Relaxed point defects in ZnAsSr2GaO3 (P4/nmm)

Each is one defect in a periodic cell, named by the atoms that it adds and removes. Nearby atoms may have rearranged, and its site needn't be the most stable one. Unless it was free, the lattice is the bulk crystal's, which may come from another functional.

One As vacancy (As15Ga16O48Sr32Zn16, charge +1), relaxed in r2SCAN:
127
Lattice="7.8543 7.8543 0 -7.8543 7.8543 0 0 0 16.2728" pbc="T T T"
Zn -0.827 0.982 0.033
Zn 0.982 2.812 0.037
Zn -2.939 2.941 -0.001
Zn -4.909 4.914 0.008
Zn -0.982 4.903 0.008
Zn 2.946 4.904 0.007
Zn -2.953 6.876 0
Zn 4.916 6.877 -0.001
Zn -6.872 7.004 0.037
Zn -5.064 8.834 0.033
Zn -2.952 10.796 -0.001
Zn -0.982 12.769 0.007
As 0.982 4.82 1.565
As -2.945 4.909 1.576
As 4.909 4.91 1.573
As -3.053 8.836 1.573
As 0.981 8.836 1.562
As 5.016 8.835 1.572
As 0.981 12.854 1.565
Sr -1.005 2.969 3.228
Sr 2.969 2.968 3.228
Sr 6.848 6.85 3.229
Sr -4.885 6.85 3.228
Sr -0.991 6.872 3.215
Sr 2.954 6.87 3.215
Sr -0.992 10.802 3.215
Sr 2.954 10.803 3.214
O -0.964 0.982 4.784
O -2.944 2.947 4.83
O 0.981 2.933 4.781
O -4.908 4.908 4.828
O -0.984 4.912 4.827
O 2.946 4.912 4.827
O -6.873 6.886 4.782
O -2.948 6.872 4.83
O 0.981 6.873 4.815
O 4.91 6.873 4.83
O -4.927 8.836 4.783
O -0.987 8.837 4.818
O 2.949 8.837 4.817
O -2.948 10.801 4.83
O 0.981 10.801 4.814
O -0.983 12.762 4.828
Ga 0.982 0.983 5.206
Ga -2.946 4.91 5.186
Ga 0.982 4.909 5.168
Ga 4.909 4.91 5.184
Ga -2.95 8.837 5.169
Ga 0.981 8.837 5.169
Ga 4.913 8.837 5.169
Ga 0.982 12.764 5.168
Sr -0.986 2.954 6.786
Sr 2.949 2.953 6.785
Sr -4.903 6.866 6.785
Sr -0.982 6.877 6.774
Sr 2.944 6.876 6.774
Sr 6.866 6.867 6.786
Sr -0.979 10.797 6.774
Sr 2.943 10.798 6.774
O 0.981 4.893 7.04
O -2.969 8.837 7.041
O 0.981 8.836 7.043
O 4.931 8.837 7.04
O 0.981 12.783 7.04
O 0.982 0.982 7.063
O -2.946 4.909 7.054
O 4.908 4.909 7.053
O -0.988 2.95 9.217
O -4.905 6.865 9.216
O -0.983 6.872 9.214
O 2.946 6.872 9.214
O -4.902 10.804 9.217
O -0.985 10.795 9.214
O 2.947 10.795 9.214
O -0.986 14.719 9.218
Sr 0.981 0.98 9.505
Sr -2.947 4.908 9.497
Sr 0.982 4.908 9.494
Sr 4.908 4.908 9.498
Sr -2.947 8.833 9.494
Sr 0.981 8.835 9.495
Sr 4.91 8.833 9.494
Sr 0.981 12.759 9.495
Ga -0.982 2.946 11.088
Ga 2.946 2.946 11.088
Ga -4.909 6.869 11.087
Ga -0.982 6.872 11.087
Ga 2.945 6.872 11.087
Ga -0.982 10.797 11.087
Ga 2.945 10.797 11.087
Ga -0.983 14.723 11.089
O -0.982 0.98 11.437
O -2.944 2.945 11.447
O 0.982 2.946 11.435
O -0.982 4.909 11.446
O 2.946 4.909 11.448
O -2.947 6.87 11.447
O 0.982 6.872 11.439
O 4.91 6.869 11.448
O -4.909 8.835 11.436
O -0.984 8.835 11.443
O 2.948 8.835 11.444
O -2.947 10.8 11.447
O 0.982 10.798 11.44
O -0.983 12.76 11.447
O 2.946 12.76 11.447
O 0.982 14.724 11.435
Sr -2.946 4.908 13.049
Sr -6.872 8.834 13.042
Sr 0.98 8.835 13.047
Sr 0.982 4.905 13.053
Sr -2.951 8.836 13.051
Sr 4.914 8.833 13.051
Sr -2.946 12.761 13.051
Sr 0.981 12.765 13.054
As -0.961 2.936 14.725
As 2.924 2.934 14.726
As -4.929 6.88 14.725
As -0.987 6.868 14.712
As 2.949 6.868 14.71
As -0.986 10.802 14.711
As 2.948 10.802 14.712
As -0.962 14.736 14.726
Zn 0.981 6.853 16.252
Zn -1.007 8.836 16.262
Zn 2.969 8.836 16.262
Zn 0.982 10.818 16.253

One Sr vacancy (As16Ga16O48Sr31Zn16, charge -2), relaxed in r2SCAN:
127
Lattice="7.8543 7.8543 0 -7.8543 7.8543 0 0 0 16.2728" pbc="T T T"
Zn -0.979 0.982 0.018
Zn 0.982 2.943 0.003
Zn -4.91 4.912 0.005
Zn -0.98 4.907 0.006
Zn 2.944 4.907 0.006
Zn -6.872 6.877 0.002
Zn 0.982 6.873 0
Zn -4.912 8.837 0.017
Zn -0.981 8.836 0.013
Zn 2.945 8.836 0.014
Zn 0.982 10.801 0.001
Zn -0.981 12.766 0.006
As 0.983 0.984 1.594
As -2.944 4.911 1.576
As 0.982 4.916 1.584
As 4.909 4.909 1.576
As -2.939 8.838 1.584
As 0.982 8.838 1.586
As 4.903 8.839 1.585
As 0.982 12.76 1.583
Sr -0.994 2.961 3.218
Sr 2.958 2.961 3.217
Sr -4.896 6.861 3.217
Sr -0.979 6.877 3.232
Sr 2.943 6.876 3.232
Sr 6.86 6.862 3.218
Sr -0.979 10.8 3.231
Sr 2.943 10.801 3.232
O 0.982 2.962 4.763
O -0.982 4.918 4.829
O 2.946 4.917 4.83
O -2.94 6.874 4.824
O 0.982 6.876 4.846
O 4.903 6.874 4.825
O -4.894 8.839 4.765
O -0.981 8.838 4.849
O 2.945 8.838 4.847
O 6.857 8.839 4.767
O -2.94 10.802 4.826
O 0.981 10.801 4.844
O 4.903 10.803 4.827
O -0.982 12.759 4.828
O 2.945 12.759 4.83
O 0.982 14.714 4.765
Ga 0.982 0.984 5.099
Ga -2.945 4.911 5.201
Ga 0.981 4.902 5.174
Ga 4.909 4.911 5.201
Ga -2.955 8.838 5.174
Ga 0.982 8.838 5.21
Ga 4.918 8.838 5.175
Ga 0.981 12.774 5.174
Sr -0.912 2.885 6.833
Sr 2.877 2.879 6.834
Sr -4.971 6.944 6.832
Sr -1.004 6.853 6.793
Sr 2.968 6.859 6.793
Sr 6.937 6.938 6.832
Sr -0.998 10.825 6.793
Sr 2.962 10.818 6.792
O 0.978 0.982 6.935
O 0.984 4.884 7.047
O -2.973 8.84 7.046
O 4.942 8.841 7.047
O 0.984 12.797 7.046
O -2.95 4.911 7.054
O 4.906 4.909 7.054
O 0.979 8.836 7.072
O -1.136 3.1 9.194
O 3.1 3.101 9.195
O -4.758 6.719 9.194
O 6.721 6.72 9.193
O -0.963 6.893 9.217
O 2.927 6.89 9.217
O -0.965 10.78 9.216
O 2.929 10.784 9.216
Sr -2.944 4.912 9.503
Sr 0.979 4.868 9.499
Sr 4.912 4.912 9.503
Sr -2.988 8.836 9.498
Sr 0.984 8.838 9.51
Sr 4.945 8.836 9.499
Sr 0.978 12.802 9.498
Ga -0.934 2.898 11.015
Ga 2.897 2.898 11.015
Ga -4.958 6.922 11.015
Ga 6.921 6.922 11.014
Ga -0.989 6.866 11.09
Ga 2.953 6.866 11.09
Ga -0.989 10.807 11.09
Ga 2.953 10.807 11.09
O 0.982 6.879 11.447
O 0.982 10.794 11.448
O 0.982 3.007 11.461
O -0.976 4.915 11.461
O 2.94 4.915 11.46
O -2.941 6.88 11.457
O 4.904 6.879 11.457
O -4.849 8.837 11.463
O -0.975 8.836 11.451
O 2.939 8.837 11.453
O 6.812 8.837 11.462
O -2.94 10.794 11.458
O 4.904 10.795 11.458
O -0.976 12.758 11.46
O 2.94 12.759 11.458
O 0.982 14.667 11.46
Sr 0.981 0.982 12.895
Sr -2.946 4.91 13.018
Sr 0.982 4.916 13.044
Sr 4.909 4.91 13.018
Sr -2.94 8.837 13.045
Sr 0.982 8.836 13.043
Sr 4.903 8.836 13.044
Sr 0.982 12.757 13.044
As -0.974 2.937 14.714
As 2.938 2.938 14.713
As -4.917 6.882 14.713
As -0.98 6.875 14.712
As 2.943 6.876 14.711
As 6.88 6.881 14.713
As -0.98 10.798 14.712
As 2.943 10.797 14.711
Zn -2.944 2.945 16.266
Zn -2.947 6.875 16.266
Zn 4.91 6.874 16.266
Zn -2.947 10.799 16.266

One Zn vacancy (As16Ga16O48Sr32Zn15, charge -2), relaxed in r2SCAN:
127
Lattice="7.8543 7.8543 0 -7.8543 7.8543 0 0 0 16.2728" pbc="T T T"
Zn -0.982 4.909 0.007
Zn 2.945 8.836 0.006
Zn -0.982 12.763 0.006
Zn -0.937 0.983 0.089
Zn -1.025 8.837 0.089
As -2.957 4.922 1.545
As 0.996 4.898 1.544
As 4.898 4.897 1.544
As 0.994 12.78 1.544
As -6.841 8.832 1.631
As -2.974 8.837 1.632
As 1.007 8.836 1.584
As 4.885 8.836 1.583
Sr -0.982 2.942 3.184
Sr -4.908 6.884 3.175
Sr -0.983 6.879 3.183
Sr 2.945 6.864 3.195
Sr 6.875 6.88 3.182
Sr -4.907 10.791 3.176
Sr -0.985 10.794 3.183
Sr 2.947 10.81 3.195
O -2.947 2.947 4.834
O 0.979 2.951 4.838
O -4.909 4.909 4.843
O -0.982 4.911 4.834
O 2.945 4.911 4.843
O -2.943 6.869 4.839
O 0.983 6.873 4.834
O 4.908 6.873 4.833
O -4.909 8.837 4.849
O 2.945 8.837 4.838
O -2.943 10.805 4.839
O 0.983 10.801 4.833
O -0.982 12.764 4.833
O 0.979 14.724 4.839
O -0.974 8.837 4.851
O 6.865 8.837 4.85
Ga 0.98 0.983 5.159
Ga -2.945 4.91 5.172
Ga 0.981 4.91 5.172
Ga 4.91 4.91 5.172
Ga -2.944 8.837 5.159
Ga 0.983 8.837 5.172
Ga 4.907 8.837 5.172
Ga 0.981 12.764 5.172
Sr -0.979 2.944 6.763
Sr 2.945 2.945 6.759
Sr -4.908 6.876 6.761
Sr -0.984 6.877 6.764
Sr 2.946 6.873 6.766
Sr 6.875 6.877 6.764
Sr -0.984 10.798 6.764
Sr 2.945 10.802 6.766
O 0.982 0.983 7.048
O -2.946 8.837 7.048
O -2.941 4.905 7.053
O 0.976 4.916 7.054
O 4.914 4.915 7.054
O 0.99 8.837 7.053
O 4.9 8.838 7.052
O 0.976 12.76 7.054
O -0.982 2.946 9.216
O 2.946 2.945 9.223
O -4.909 6.871 9.224
O -0.981 6.869 9.216
O 2.945 6.888 9.213
O -0.982 10.801 9.216
O 2.946 10.782 9.213
O -0.982 14.723 9.216
Sr -2.949 4.908 9.506
Sr 0.985 4.907 9.507
Sr 4.905 4.907 9.507
Sr -6.868 8.835 9.512
Sr -2.951 8.834 9.511
Sr 0.975 8.835 9.5
Sr 4.913 8.834 9.5
Sr 0.985 12.762 9.506
Ga -0.978 2.944 11.097
Ga 2.945 2.949 11.113
Ga -4.909 6.867 11.113
Ga -0.985 6.872 11.098
Ga 2.945 6.878 11.093
Ga -0.986 10.798 11.097
Ga 2.945 10.792 11.093
Ga -0.978 14.727 11.097
O -0.974 0.981 11.435
O 0.98 2.95 11.432
O -0.982 4.908 11.435
O 2.946 4.924 11.418
O -2.944 6.866 11.431
O 0.978 6.877 11.43
O 4.913 6.878 11.43
O -4.909 8.835 11.428
O -0.989 8.835 11.435
O 2.945 8.835 11.44
O -2.944 10.804 11.432
O 0.978 10.793 11.43
O 4.913 10.793 11.429
O 2.945 12.747 11.417
O -0.982 12.762 11.435
O 0.98 14.72 11.431
Sr -2.949 4.902 13.083
Sr 0.984 4.915 13.084
Sr 4.906 4.916 13.084
Sr -6.857 8.835 13.103
Sr -2.962 8.835 13.102
Sr 0.964 8.835 13.076
Sr 4.925 8.835 13.075
Sr 0.985 12.756 13.084
As 2.945 2.95 14.636
As -4.91 6.872 14.638
As -0.961 2.936 14.731
As -1.003 6.883 14.731
As 2.944 6.901 14.689
As -1.004 10.788 14.731
As 2.945 10.77 14.688
As -0.959 14.738 14.734
Zn -4.908 4.933 16.208
Zn 2.946 4.886 16.209
Zn 1.14 2.792 16.268
Zn -2.943 2.945 16.265
Zn 0.979 6.873 16.265
Zn 4.912 6.873 16.265
Zn -6.716 7.025 16.267
Zn -3.1 7.024 16.268
Zn -3.103 10.649 16.268
Zn 0.979 10.8 16.265

One Ga vacancy (As16Ga15O48Sr32Zn16, charge -3), loosely relaxed in r2SCAN:
127
Lattice="7.8543 7.8543 0 -7.8543 7.8543 0 0 0 16.2728" pbc="T T T"
As 0.982 0.983 1.505
As -2.944 4.909 1.544
As 0.982 4.905 1.538
As 4.909 4.909 1.544
As -2.949 8.835 1.538
As 0.983 8.836 1.547
As 4.913 8.837 1.538
As 0.982 12.767 1.536
Sr -1.004 6.85 3.228
Sr 2.967 6.85 3.228
Sr -1.004 10.823 3.228
Sr 2.968 10.823 3.228
Sr -0.926 2.89 3.346
Sr 2.89 2.89 3.346
Sr -4.964 6.928 3.344
Sr 6.929 6.928 3.344
O 0.982 3.155 4.824
O -1.011 4.948 4.843
O 2.974 4.949 4.844
O -2.906 6.844 4.841
O 4.87 6.843 4.841
O 0.981 6.895 4.781
O -4.699 8.835 4.826
O -0.959 8.837 4.783
O 2.923 8.836 4.784
O 6.663 8.835 4.826
O -2.906 10.83 4.84
O 0.982 10.778 4.78
O 4.869 10.83 4.839
O -1.011 12.725 4.844
O 2.975 12.726 4.844
O 0.982 14.517 4.823
Ga -2.945 4.909 5.231
Ga 4.909 4.909 5.231
Ga 0.981 4.973 5.201
Ga -2.881 8.837 5.201
Ga 0.982 8.837 5.185
Ga 4.845 8.837 5.201
Ga 0.982 12.7 5.201
Sr -0.781 2.745 6.673
Sr -5.107 7.07 6.674
Sr -5.107 10.6 6.673
Sr -0.782 14.925 6.674
Sr -1.017 6.837 6.781
Sr 2.982 6.837 6.781
Sr -1.018 10.837 6.781
Sr 2.984 10.837 6.781
O -2.944 4.908 7.095
O 4.908 4.907 7.095
O 0.981 5.024 7.087
O -2.828 8.837 7.086
O 0.982 8.837 7.052
O 4.793 8.837 7.086
O 0.983 12.648 7.086
O 0.982 0.981 7.279
O -0.983 2.945 9.229
O -4.907 6.869 9.231
O -0.978 6.875 9.233
O 2.942 6.875 9.233
O -4.907 10.799 9.23
O -0.977 10.795 9.234
O 2.942 10.795 9.233
O -0.983 14.722 9.231
Sr -2.945 4.907 9.455
Sr 0.982 4.893 9.473
Sr -2.959 8.834 9.472
Sr 0.982 8.835 9.467
Sr 4.923 8.834 9.472
Sr -2.946 12.761 9.455
Sr 0.982 12.776 9.473
Sr -6.872 8.833 9.568
Ga -0.984 2.946 11.094
Ga -4.906 6.868 11.095
Ga -0.982 6.871 11.097
Ga 2.946 6.871 11.097
Ga -4.906 10.801 11.094
Ga -0.982 10.799 11.098
Ga 2.946 10.799 11.097
Ga -0.984 14.723 11.095
O -2.942 6.873 11.448
O 0.982 6.873 11.445
O 4.906 6.873 11.448
O -0.979 8.835 11.448
O 2.944 8.835 11.448
O -2.942 10.797 11.448
O 0.982 10.796 11.445
O 4.907 10.797 11.447
O 0.982 2.949 11.468
O -0.98 4.91 11.45
O 2.944 4.911 11.451
O -4.904 8.835 11.471
O 6.868 8.835 11.471
O -0.98 12.759 11.452
O 2.945 12.759 11.451
O 0.982 14.72 11.469
Sr -2.945 4.907 13.042
Sr 4.909 4.907 13.043
Sr 0.982 8.834 13.049
Sr 0.982 0.981 13.067
Sr 0.982 4.91 13.05
Sr -2.942 8.835 13.051
Sr 4.907 8.835 13.051
Sr 0.982 12.759 13.051
As -0.989 2.952 14.649
As 2.952 2.953 14.649
As -4.903 6.865 14.649
As 6.866 6.866 14.65
As -0.98 6.871 14.656
As 2.945 6.871 14.657
As -0.982 10.794 14.656
As 2.947 10.795 14.656
Zn -0.983 0.983 16.246
Zn -2.943 2.947 16.247
Zn 0.982 2.948 16.225
Zn -6.872 6.871 16.226
Zn -2.947 6.872 16.246
Zn 0.982 6.871 16.244
Zn 4.911 6.872 16.247
Zn -4.907 8.836 16.246
Zn -2.947 10.8 16.247
Zn 0.982 10.8 16.242
Zn -4.907 4.909 16.264
Zn -0.982 4.908 16.265
Zn 2.947 4.907 16.265
Zn -0.983 8.835 16.263
Zn 2.947 8.835 16.263
Zn -0.983 12.764 16.264

One interstitial O atom (As16Ga16O49Sr32Zn16, charge -2), loosely relaxed in r2SCAN:
129
Lattice="7.8543 7.8543 0 -7.8543 7.8543 0 0 0 16.2728" pbc="T T T"
Zn 0.98 6.867 0.013
Zn -0.985 8.832 0.026
Zn 2.947 8.833 0.027
Zn 0.98 10.797 0.011
As -6.869 8.83 1.035
As 0.978 4.831 1.517
As -3.017 8.829 1.506
As 4.976 8.829 1.511
As 0.976 12.821 1.515
As -2.949 4.903 1.553
As 0.981 8.833 1.597
As -2.946 12.755 1.551
Sr -1.01 6.841 3.208
Sr 2.966 6.84 3.208
Sr -1.011 10.819 3.209
Sr 2.967 10.819 3.209
Sr -0.843 2.795 3.318
Sr -5.057 7.01 3.319
Sr -5.056 10.651 3.317
Sr -0.843 14.862 3.319
O 0.974 0.975 3.465
O -0.994 4.909 4.845
O 2.951 4.909 4.844
O -2.943 6.86 4.839
O 0.978 6.879 4.783
O 4.898 6.86 4.841
O -0.974 8.83 4.786
O 2.93 8.83 4.786
O -2.944 10.802 4.841
O 0.978 10.783 4.783
O 4.899 10.802 4.842
O -0.994 12.75 4.846
O 2.95 12.751 4.845
O 0.978 3.068 5.117
O -4.785 8.831 5.118
O 6.741 8.83 5.124
O 0.978 14.594 5.123
Ga -2.949 4.905 5.184
Ga 4.905 4.904 5.185
Ga 0.979 8.832 5.155
Ga 0.979 0.978 5.283
Ga 0.979 4.963 5.255
Ga -2.889 8.831 5.257
Ga 4.847 8.831 5.259
Ga 0.979 12.699 5.258
Sr -1.006 2.962 6.798
Sr -4.889 6.846 6.795
Sr -0.971 6.879 6.799
Sr 2.927 6.879 6.798
Sr -4.891 10.816 6.795
Sr -0.973 10.779 6.797
Sr 2.93 10.779 6.798
Sr -1.007 14.698 6.797
O 0.977 8.83 7.035
O 0.982 0.981 7.14
O -2.949 4.904 7.075
O 4.906 4.904 7.076
O 0.977 5.106 7.127
O -2.747 8.827 7.128
O 4.697 8.828 7.129
O 0.977 12.548 7.129
O -0.988 2.939 9.238
O -4.912 6.862 9.237
O -0.969 6.88 9.232
O 2.925 6.88 9.23
O -4.909 10.795 9.238
O -0.97 10.774 9.229
O 2.926 10.774 9.23
O -0.985 14.718 9.238
Sr -2.951 4.899 9.502
Sr 0.979 4.918 9.519
Sr -6.876 8.829 9.531
Sr -2.933 8.829 9.52
Sr 0.977 8.826 9.485
Sr 4.89 8.828 9.518
Sr 0.978 12.74 9.519
Sr -2.949 12.755 9.502
Ga -0.983 2.938 11.115
Ga -4.912 6.868 11.114
Ga -0.979 6.872 11.097
Ga 2.937 6.872 11.095
Ga -4.912 10.794 11.115
Ga -0.979 10.788 11.094
Ga 2.937 10.787 11.095
Ga -0.983 14.723 11.114
O 0.979 2.941 11.448
O -0.98 4.913 11.416
O 2.939 4.914 11.418
O -2.938 6.869 11.413
O 4.896 6.87 11.412
O -2.937 10.789 11.415
O 0.979 10.782 11.448
O 4.896 10.787 11.414
O -0.98 12.746 11.415
O 2.937 12.745 11.416
O 0.979 14.718 11.449
O 0.979 6.875 11.45
O -4.911 8.83 11.451
O -0.976 8.83 11.453
O 2.934 8.829 11.453
O 6.869 8.83 11.451
Sr -2.948 4.901 13.018
Sr 0.979 4.922 13.049
Sr -2.93 8.827 13.047
Sr 4.888 8.828 13.048
Sr 0.978 12.736 13.047
Sr -2.947 12.758 13.021
Sr -6.877 8.828 13.093
Sr 0.979 8.828 13.074
As -1.059 3.008 14.531
As -4.836 6.789 14.526
As -4.84 10.867 14.528
As -1.062 14.644 14.53
As -0.978 6.872 14.701
As 2.937 6.873 14.701
As -0.976 10.787 14.7
As 2.933 10.786 14.699
Zn 0.979 2.975 15.98
Zn -4.862 8.826 15.994
Zn 6.823 8.824 16.003
Zn 0.979 14.677 15.977
Zn -2.934 2.947 16.242
Zn -2.966 6.855 16.24
Zn 4.922 6.858 16.244
Zn -2.964 10.803 16.237
Zn -4.906 4.918 16.262
Zn -0.993 4.881 16.261
Zn 2.949 4.886 16.262
Zn -0.991 12.773 16.261

One interstitial As atom (As17Ga16O48Sr32Zn16, charge +1), loosely relaxed in r2SCAN:
129
Lattice="7.8543 7.8543 0 -7.8543 7.8543 0 0 0 16.2728" pbc="T T T"
Zn -0.977 4.902 0.011
Zn 0.991 6.888 0.004
Zn 2.929 8.831 0.006
Zn -1.018 12.735 0.03
Zn 2.933 4.936 0.123
Zn 4.916 6.877 0.06
As -5.405 7.989 1.218
As -2.969 4.962 1.548
As -2.999 8.861 1.491
As 0.991 12.817 1.493
As 4.91 4.916 1.621
As 0.945 4.986 1.609
As 0.888 8.88 1.554
As 4.889 8.873 1.589
As 0.595 1.362 1.801
Sr 2.927 6.899 3.238
Sr -1.005 10.826 3.243
Sr 2.904 2.963 3.264
Sr -1.008 6.889 3.267
Sr 6.873 6.895 3.263
Sr 2.922 10.811 3.255
Sr -1.079 3.062 3.353
Sr -4.841 6.703 3.59
O 2.934 4.931 4.835
O 0.963 6.889 4.836
O 4.897 6.882 4.833
O -1.011 8.852 4.833
O 2.931 8.852 4.836
O -2.97 10.808 4.838
O 0.95 10.806 4.819
O -1.001 12.766 4.844
O 0.972 2.968 4.918
O -0.988 4.936 4.913
O -4.912 8.831 4.871
O 6.857 8.848 4.918
O 4.887 10.803 4.898
O 0.96 14.701 4.917
O -2.912 6.854 4.995
O 2.938 12.677 5.028
Ga 0.965 0.994 5.221
Ga 0.988 4.925 5.226
Ga 4.893 4.919 5.196
Ga 0.965 8.844 5.193
Ga 4.899 8.83 5.223
Ga -2.951 8.861 5.241
Ga -2.929 4.881 5.327
Ga 0.935 12.734 5.268
Sr -0.962 2.927 6.834
Sr 2.942 2.958 6.807
Sr -0.955 6.881 6.811
Sr 2.943 6.876 6.801
Sr 6.853 6.869 6.809
Sr -1.005 10.803 6.812
Sr 2.934 10.753 6.819
Sr -4.934 6.889 6.885
O 4.892 4.918 7.065
O 1.013 4.953 7.089
O -6.847 8.82 7.091
O 4.867 8.808 7.087
O -2.957 8.884 7.098
O 0.963 8.851 7.057
O 0.908 12.733 7.119
O -2.901 4.863 7.163
O -0.927 2.884 9.22
O -0.925 6.875 9.209
O 2.955 6.871 9.227
O 2.942 10.736 9.22
O -4.904 10.793 9.228
O -0.987 10.793 9.216
O -0.978 14.72 9.229
O -4.907 6.86 9.258
Sr -2.928 4.881 9.535
Sr 1.005 4.896 9.502
Sr -6.849 8.81 9.515
Sr -2.938 8.825 9.506
Sr 0.99 8.824 9.492
Sr 4.919 8.81 9.507
Sr 0.989 12.745 9.52
Sr -2.939 12.753 9.497
Ga -0.945 2.904 11.078
Ga -4.882 6.839 11.136
Ga -0.948 6.855 11.067
Ga 2.957 6.863 11.092
Ga -4.897 10.788 11.094
Ga -0.972 10.789 11.076
Ga 2.959 10.761 11.079
Ga -0.971 14.712 11.094
O -0.941 4.875 11.396
O 2.958 4.9 11.438
O -2.894 6.84 11.393
O 4.919 6.861 11.444
O -4.882 8.823 11.447
O -0.951 8.826 11.415
O 4.941 10.75 11.402
O -2.932 10.793 11.43
O 0.987 10.773 11.425
O -0.973 12.749 11.434
O 2.973 12.707 11.405
O 0.993 14.696 11.448
O 1.005 2.918 11.455
O 0.998 6.861 11.451
O 2.958 8.816 11.469
O 6.895 8.808 11.459
Sr -2.866 4.817 12.981
Sr 0.99 4.905 13.022
Sr -6.874 8.817 13.016
Sr -2.869 8.82 12.955
Sr 1.003 8.819 13.044
Sr 4.919 8.816 13.048
Sr 0.991 12.699 12.993
Sr -2.932 12.763 13.027
As -4.75 6.681 14.343
As -0.927 6.835 14.644
As -0.987 2.947 14.677
As 2.91 3.059 14.652
As 2.981 6.835 14.739
As -1.007 10.813 14.658
As 2.949 10.758 14.681
As -0.982 14.721 14.7
Zn -4.694 8.777 15.461
Zn 1.107 14.46 15.844
Zn -2.889 6.818 16.141
Zn -0.964 8.828 16.127
Zn 6.862 8.836 16.218
Zn 0.969 10.809 16.234
Zn -2.973 10.85 16.239
Zn 2.992 12.702 16.238
Zn -2.938 2.946 16.261
Zn 0.958 3.042 16.263

One interstitial As atom (As17Ga16O48Sr32Zn16, charge +3), loosely relaxed in r2SCAN:
129
Lattice="7.8543 7.8543 0 -7.8543 7.8543 0 0 0 16.2728" pbc="T T T"
Zn 2.944 8.867 0.024
Zn 1.004 10.798 0.021
Zn 4.879 10.798 0.023
Zn 2.945 12.74 0.018
As 2.931 2.984 0.932
As 1.005 4.899 1.465
As 4.882 4.902 1.468
As -2.968 8.849 1.474
As -6.853 8.851 1.472
As -2.919 4.929 1.58
As 0.956 8.812 1.58
As 4.932 8.813 1.579
As 0.954 12.785 1.579
Sr 2.944 10.801 3.242
Sr -0.976 2.944 3.277
Sr -4.91 6.876 3.275
Sr -0.983 6.872 3.267
Sr 2.944 6.869 3.276
Sr 6.872 6.873 3.267
Sr -0.988 10.799 3.277
Sr -4.906 10.792 3.664
O -2.943 2.945 4.818
O -4.91 4.911 4.823
O -0.979 4.911 4.826
O -2.943 6.873 4.826
O 0.979 6.87 4.826
O 4.91 6.871 4.826
O -0.984 8.831 4.827
O 2.944 8.835 4.822
O 6.873 8.832 4.827
O 0.977 10.8 4.819
O -0.986 12.767 4.826
O 0.977 14.729 4.825
O 0.946 2.944 4.958
O 2.945 4.943 4.958
O -4.909 8.797 4.965
O -2.909 10.798 4.961
Ga -2.946 4.908 5.199
Ga 0.982 8.837 5.2
Ga 4.907 8.837 5.2
Ga 0.981 12.763 5.199
Ga 0.95 0.95 5.272
Ga 0.952 4.938 5.27
Ga 4.938 4.939 5.271
Ga -2.914 8.804 5.273
Sr -1.003 2.945 6.821
Sr -4.909 6.85 6.822
Sr -0.981 6.872 6.83
Sr 2.945 6.894 6.821
Sr 6.871 6.872 6.83
Sr -0.961 10.8 6.821
Sr 2.945 10.8 6.78
Sr 2.945 2.945 6.912
O 0.941 0.943 7.119
O -2.946 4.907 7.061
O 0.944 4.946 7.117
O 4.945 4.947 7.117
O -2.906 8.797 7.119
O 0.981 8.837 7.061
O 4.907 8.838 7.061
O 0.98 12.763 7.06
O -0.956 2.944 9.233
O 2.944 6.846 9.232
O -4.91 6.895 9.234
O -0.982 6.87 9.233
O 6.871 6.87 9.234
O -1.009 10.799 9.233
O 2.944 10.799 9.189
O 2.944 2.943 9.257
Sr 0.971 0.97 9.525
Sr -2.945 4.909 9.49
Sr 0.971 4.917 9.524
Sr 4.917 4.917 9.524
Sr -2.937 8.824 9.525
Sr 0.979 8.832 9.49
Sr 4.909 8.832 9.489
Sr 0.978 12.764 9.49
Ga 2.945 10.799 11.047
Ga -0.979 2.944 11.093
Ga 2.945 2.944 11.108
Ga -4.91 6.875 11.093
Ga -0.982 6.871 11.093
Ga 2.944 6.867 11.091
Ga 6.872 6.871 11.093
Ga -0.986 10.799 11.092
O -0.981 0.981 11.444
O -0.981 4.907 11.445
O -6.873 6.873 11.444
O -2.947 6.873 11.443
O 0.982 6.871 11.443
O 4.908 6.87 11.442
O -0.984 8.835 11.444
O 2.944 8.838 11.412
O 0.985 10.799 11.408
O 4.905 10.799 11.408
O -0.984 12.762 11.446
O 2.944 12.759 11.414
O 0.988 2.944 11.501
O 2.944 4.901 11.5
O -4.91 8.842 11.502
O -2.953 10.799 11.501
Sr 0.957 0.959 13.019
Sr -2.96 4.894 12.982
Sr 0.957 4.93 13.018
Sr 4.931 4.93 13.019
Sr -2.924 8.813 13.019
Sr 0.992 8.852 12.981
Sr 4.895 8.851 12.98
Sr 0.993 12.747 12.984
As -1.116 2.942 14.578
As -4.909 6.775 14.585
As -0.982 6.87 14.644
As 6.872 6.872 14.645
As 2.945 7.001 14.566
As -0.856 10.795 14.578
As 2.941 10.799 14.714
As 2.941 2.949 14.752
Zn 0.663 2.936 16.085
Zn 2.947 5.275 16.134
Zn -2.636 10.794 16.095
Zn -1.042 4.919 16.203
Zn -2.927 6.8 16.189
Zn 0.966 6.953 16.175
Zn 4.924 6.953 16.178
Zn -4.906 8.496 16.162
Zn -0.93 8.815 16.213
Zn 6.815 8.817 16.211
Zn -0.928 12.776 16.205
Zn 0.965 14.654 16.184
